Relaxed structures: R-3m YOF(0001) on F-43m GaN(111)A

3 cells of YOF(0001) on 4 of GaN(111)A, with [1-100] along [10-1]; the film is strained by −3.0% and −3.0% in the plane and +3.2% along its normal. The learned potential PET-MAD placed the film on the substrate, for up to three pairs of terminations. DFT then relaxed up to 6 Å on each side of the interface, with the rest of the substrate held and the rest of the film rigid, and the same atoms of each slab alone.

The interface (18 F, 36 Ga, 36 N, 18 O and 18 Y atoms), relaxed in r2SCAN+rVV10:
126
Lattice="6.359 0 0 -3.1795 5.5071 0 0 0 56" pbc="T T F"
N 1.621 2.769 7.032
N 4.746 2.767 7.034
N 3.185 5.475 7.034
Ga 1.376 1.044 7.646
Ga 4.993 1.042 7.648
Ga 0.004 3.416 7.647
Ga 3.185 3.671 7.577
N 1.61 0.908 9.579
N 4.754 0.907 9.579
N 0.002 3.691 9.578
N 3.182 3.671 9.598
Ga 0.002 1.836 10.247
Ga 3.182 1.857 10.217
Ga -1.606 4.579 10.216
Ga 1.61 4.579 10.217
N 0 1.836 12.169
N 3.179 1.836 12.169
N -1.59 4.589 12.169
N 1.59 4.589 12.169
Ga 0 0 12.818
Ga 3.179 0 12.818
Ga -1.59 2.754 12.818
Ga 1.59 2.754 12.818
N 0 0 14.765
N 3.179 0 14.765
N -1.59 2.754 14.765
N 1.59 2.754 14.765
Ga 1.59 0.918 15.414
Ga 4.769 0.918 15.414
Ga 0 3.671 15.414
Ga 3.179 3.671 15.414
N 1.59 0.918 17.361
N 4.769 0.918 17.361
N 0 3.671 17.361
N 3.179 3.671 17.361
Ga 0 1.836 18.01
Ga 3.179 1.836 18.01
Ga -1.59 4.589 18.01
Ga 1.59 4.589 18.01
N 0 1.836 19.957
N 3.179 1.836 19.957
N -1.59 4.589 19.957
N 1.59 4.589 19.957
Ga 0 0 20.606
Ga 3.179 0 20.606
Ga -1.59 2.754 20.606
Ga 1.59 2.754 20.606
N 0 0 22.553
N 3.179 0 22.553
N -1.59 2.754 22.553
N 1.59 2.754 22.553
Ga 1.59 0.918 23.202
Ga 4.769 0.918 23.202
Ga 0 3.671 23.202
Ga 3.179 3.671 23.202
N 1.595 0.93 25.121
N 0.028 3.675 25.146
N 3.145 3.676 25.148
N 4.769 0.888 25.169
Ga -1.593 4.591 25.698
Ga 0.006 1.831 25.766
Ga 3.18 1.836 25.776
Ga 1.584 4.579 25.936
N -1.599 4.57 27.568
N -0.014 1.835 27.689
N 3.218 1.849 27.712
Ga -1.566 2.787 28.148
N 1.577 4.558 28.087
Ga 0.148 0.043 28.473
Ga 3 0.052 28.467
Ga 1.599 2.538 28.546
N 1.576 0.764 29.706
F -1.394 3.332 29.982
F 2.055 3.213 30.808
F 5.106 0.993 30.867
Y 0.914 1.193 31.841
Y 4.089 2.893 31.98
Y 1.035 4.825 32.062
O -0.138 3.034 32.529
O 3.006 1.086 32.572
O 3.186 4.816 32.578
O 0.944 1.169 34.325
O 4.133 2.939 34.293
O 0.998 4.812 34.288
Y 3.056 1.136 34.904
Y -0.102 2.967 34.891
Y 3.117 4.819 34.899
F 5.192 1.133 36
F 2.027 2.987 35.997
F -1.146 4.8 35.982
F 3.083 1.136 37.358
F -0.096 2.972 37.358
F 3.083 4.808 37.358
Y 5.203 1.136 38.455
Y 2.023 2.972 38.455
Y -1.156 4.808 38.455
O 0.962 1.136 39.056
O 4.142 2.971 39.056
O 0.963 4.807 39.056
O 5.203 1.137 40.779
O 2.023 2.972 40.779
O -1.156 4.808 40.779
Y 0.964 1.137 41.38
Y 4.143 2.972 41.38
Y 0.964 4.808 41.38
F 3.083 1.136 42.477
F -0.096 2.971 42.477
F 3.083 4.807 42.477
F 0.964 1.136 43.836
F 4.143 2.972 43.836
F 0.964 4.808 43.836
Y 3.084 1.137 44.944
Y -0.096 2.972 44.944
Y 3.084 4.808 44.944
O 5.203 1.136 45.548
O 2.023 2.971 45.548
O -1.156 4.807 45.548
O 3.084 1.135 47.242
O -0.095 2.97 47.242
O 3.084 4.806 47.242
Y 5.204 1.135 47.857
Y 2.024 2.971 47.857
Y -1.155 4.806 47.857
F 0.965 1.137 48.982
F 4.144 2.972 48.982
F 0.965 4.808 48.982

The strained slab of R-3m YOF(0001) alone (18 F, 18 O and 18 Y atoms), relaxed in r2SCAN+rVV10:
54
Lattice="6.359 0 0 -3.1795 5.5071 0 0 0 32" pbc="T T F"
F 5.199 1.126 6.947
F 2.019 2.962 6.947
F -1.161 4.798 6.947
Y 0.959 1.126 8.071
Y 4.139 2.961 8.071
Y 0.959 4.797 8.071
O 3.079 1.126 8.682
O -0.101 2.961 8.682
O 3.079 4.797 8.682
O 0.959 1.126 10.371
O 4.139 2.961 10.371
O 0.959 4.797 10.371
Y 3.079 1.125 10.979
Y -0.101 2.961 10.979
Y 3.079 4.797 10.979
F 5.198 1.126 12.076
F 2.019 2.961 12.076
F -1.161 4.797 12.076
F 3.079 1.123 13.453
F -0.101 2.959 13.453
F 3.079 4.794 13.453
Y 5.198 1.123 14.55
Y 2.019 2.959 14.55
Y -1.161 4.795 14.55
O 0.958 1.123 15.151
O 4.137 2.958 15.151
O 0.958 4.794 15.151
O 5.198 1.123 16.874
O 2.019 2.959 16.874
O -1.161 4.795 16.874
Y 0.959 1.123 17.475
Y 4.139 2.959 17.475
Y 0.959 4.795 17.475
F 3.079 1.123 18.572
F -0.101 2.958 18.572
F 3.079 4.794 18.572
F 0.959 1.123 19.931
F 4.139 2.959 19.931
F 0.959 4.794 19.931
Y 3.079 1.123 21.039
Y -0.1 2.959 21.039
Y 3.079 4.795 21.039
O 5.198 1.123 21.644
O 2.019 2.958 21.644
O -1.161 4.794 21.644
O 3.08 1.122 23.338
O -0.1 2.957 23.338
O 3.08 4.793 23.338
Y 5.199 1.122 23.952
Y 2.02 2.958 23.952
Y -1.16 4.793 23.952
F 0.96 1.123 25.077
F 4.14 2.959 25.077
F 0.96 4.795 25.077

The interface (18 F, 36 Ga, 36 N, 18 O and 18 Y atoms), relaxed in r2SCAN+rVV10:
126
Lattice="6.359 0 0 -3.1795 5.5071 0 0 0 57.6" pbc="T T F"
Ga -1.561 2.764 7.153
N -1.587 2.752 9.081
N 0.002 0 9.203
N 3.179 0 9.203
N 1.591 2.751 9.204
Ga 1.591 0.917 9.61
Ga 4.771 0.885 9.669
Ga 0.03 3.687 9.672
Ga 3.155 3.686 9.668
N 1.592 0.918 11.675
N 4.771 0.925 11.676
N -0.004 3.667 11.677
N 3.188 3.667 11.676
Ga 0.008 1.832 12.276
Ga 3.177 1.832 12.275
Ga -1.588 4.595 12.276
Ga 1.592 4.589 12.275
N 0 1.836 14.244
N 3.179 1.836 14.244
N -1.59 4.589 14.244
N 1.59 4.589 14.244
Ga 0 0 14.893
Ga 3.179 0 14.893
Ga -1.59 2.754 14.893
Ga 1.59 2.754 14.893
N 0 0 16.84
N 3.179 0 16.84
N -1.59 2.754 16.84
N 1.59 2.754 16.84
Ga 1.59 0.918 17.489
Ga 4.769 0.918 17.489
Ga 0 3.671 17.489
Ga 3.179 3.671 17.489
N 1.59 0.918 19.436
N 4.769 0.918 19.436
N 0 3.671 19.436
N 3.179 3.671 19.436
Ga 0 1.836 20.085
Ga 3.179 1.836 20.085
Ga -1.59 4.589 20.085
Ga 1.59 4.589 20.085
N 0 1.836 22.032
N 3.179 1.836 22.032
N -1.59 4.589 22.032
N 1.59 4.589 22.032
Ga 0 0 22.681
Ga 3.179 0 22.681
Ga -1.59 2.754 22.681
Ga 1.59 2.754 22.681
N 0 0 24.628
N 3.179 0 24.628
N -1.59 2.754 24.628
N 1.59 2.754 24.628
Ga 1.59 0.918 25.277
Ga 4.769 0.918 25.277
Ga 0 3.671 25.277
Ga 3.179 3.671 25.277
N 4.753 0.881 27.22
N 1.565 0.951 27.22
N -0.001 3.671 27.225
N 3.221 3.676 27.221
Ga 3.179 1.835 27.794
Ga -0.053 1.812 27.904
Ga -1.585 4.648 27.905
Ga 1.637 4.555 27.904
N 3.18 1.835 29.809
N -0.146 1.799 29.856
N 1.695 4.481 29.856
N -1.55 4.735 29.857
Ga 1.479 2.651 30.134
Ga -1.623 2.901 30.134
Ga 0.144 5.461 30.134
F 3.963 0.065 32.15
F 1.256 2.04 32.149
F 4.32 3.398 32.15
Y -3.179 5.505 32.594
Y 3.18 1.834 33.415
Y 0 3.67 33.393
O -0.946 1.673 33.796
O 2.203 3.848 33.797
O -1.255 5.488 33.797
O 3.18 1.834 35.567
O 0 3.67 35.552
O -3.179 5.506 35.859
Y -1.031 1.792 36.209
Y 2.142 3.716 36.209
Y -1.11 5.502 36.209
F 1.093 1.895 37.298
F -2.083 3.611 37.298
F 0.991 5.504 37.298
F -1.059 1.834 38.663
F 2.12 3.67 38.663
F -1.059 5.506 38.663
Y 1.06 1.834 39.76
Y 4.239 3.67 39.76
Y 1.06 5.506 39.76
O 3.179 1.834 40.36
O -0.001 3.67 40.36
O 3.179 5.505 40.36
O 1.06 1.835 42.084
O -2.12 3.67 42.084
O 1.06 5.506 42.084
Y 3.18 1.835 42.685
Y 0 3.67 42.685
Y -3.179 5.506 42.685
F 5.3 1.834 43.781
F 2.12 3.67 43.781
F -1.06 5.505 43.781
F 3.18 1.834 45.141
F 0 3.67 45.141
F -3.179 5.506 45.141
Y -1.059 1.835 46.249
Y 2.12 3.67 46.249
Y -1.059 5.506 46.249
O 1.06 1.834 46.853
O 4.239 3.67 46.853
O 1.06 5.505 46.853
O -1.059 1.833 48.547
O 2.121 3.669 48.547
O -1.059 5.504 48.547
Y 1.061 1.833 49.162
Y -2.119 3.669 49.162
Y 1.061 5.505 49.162
F 3.181 1.835 50.286
F 0.001 3.67 50.286
F -3.178 5.506 50.286
